Relaxed structures: BaPt2As2

One point defect at a time was put into BaPt2As2: As vacancy (4-fold site); As-on-Pt antisite (4-fold site). The perfect cell has 30 atoms. Its lattice was held, and the atoms relaxed.

A neutral As vacancy (4-fold site) in BaPt2As2 (I4/mmm), 30-atom cell, relaxed in r2SCAN:
{"group": "F222", "cell": {"a": 6.42, "b": 19.259, "c": 20.414}, "sites": [["As", "4a", 0, 0, 0], ["As", "8f", 0, 0.1607, 0.5], ["As", "8f", 0, 0.1698, 0], ["As", "8h", 0.25, 0.25, 0.181], ["As", "16k", 0.2456, 0.0826, 0.8188], ["Ba", "8h", 0.25, 0.25, 0.6297], ["Ba", "16k", 0.2431, 0.082, 0.3757], ["Pt", "8g", 0, 0, 0.2491], ["Pt", "8h", 0.25, 0.25, 0.0514], ["Pt", "16k", 0.0093, 0.163, 0.2491], ["Pt", "16k", 0.2347, 0.0854, 0.9426]]}

A neutral As vacancy (4-fold site) in BaPt2As2 (I4/mmm), 30-atom cell, relaxed in PBEsol:
{"group": "F222", "cell": {"a": 6.315, "b": 18.946, "c": 20.425}, "sites": [["As", "4b", 0, 0, 0.5], ["As", "8f", 0, 0.1612, 0], ["As", "8f", 0, 0.1692, 0.5], ["As", "8h", 0.25, 0.25, 0.6807], ["As", "16k", 0.2479, 0.0828, 0.3191], ["Ba", "8h", 0.25, 0.25, 0.1295], ["Ba", "16k", 0.2446, 0.082, 0.876], ["Pt", "8g", 0, 0, 0.2505], ["Pt", "8h", 0.25, 0.25, 0.5544], ["Pt", "16k", 0.0119, 0.162, 0.7492], ["Pt", "16k", 0.2384, 0.0845, 0.4415]]}

A neutral As-on-Pt antisite (4-fold site) in BaPt2As2 (I4/mmm), 30-atom cell, relaxed in r2SCAN:
{"group": "C2/m", "cell": {"a": 6.42, "b": 20.414, "c": 10.15, "beta": 108.43}, "sites": [["As", "2c", 0, 0, 0.5], ["As", "4g", 0, 0.0712, 0], ["As", "4h", 0, 0.2502, 0.5], ["As", "8j", 0.117, 0.4305, 0.3168], ["As", "8j", 0.1701, 0.2502, 0.8339], ["Ba", "4g", 0, 0.3765, 0], ["Ba", "8j", 0.1536, 0.1243, 0.3368], ["Pt", "2d", 0, 0.5, 0.5], ["Pt", "4g", 0, 0.1963, 0], ["Pt", "4i", 0.1689, 0, 0.8128], ["Pt", "4i", 0.2021, 0.5, 0.8462], ["Pt", "8j", 0.1627, 0.3046, 0.3324]]}

A neutral As-on-Pt antisite (4-fold site) in BaPt2As2 (I4/mmm), 30-atom cell, relaxed in PBEsol:
{"group": "C2/m", "cell": {"a": 6.315, "b": 20.425, "c": 9.985, "beta": 108.43}, "sites": [["As", "2b", 0, 0.5, 0], ["As", "4g", 0, 0.2501, 0], ["As", "4h", 0, 0.4291, 0.5], ["As", "8j", 0.1239, 0.0701, 0.8181], ["As", "8j", 0.1698, 0.2503, 0.3336], ["Ba", "4h", 0, 0.1242, 0.5], ["Ba", "8j", 0.1549, 0.3759, 0.836], ["Pt", "2a", 0, 0, 0], ["Pt", "4h", 0, 0.3064, 0.5], ["Pt", "4i", 0.1678, 0.5, 0.3191], ["Pt", "4i", 0.1951, 0, 0.3456], ["Pt", "8j", 0.1622, 0.1932, 0.833]]}
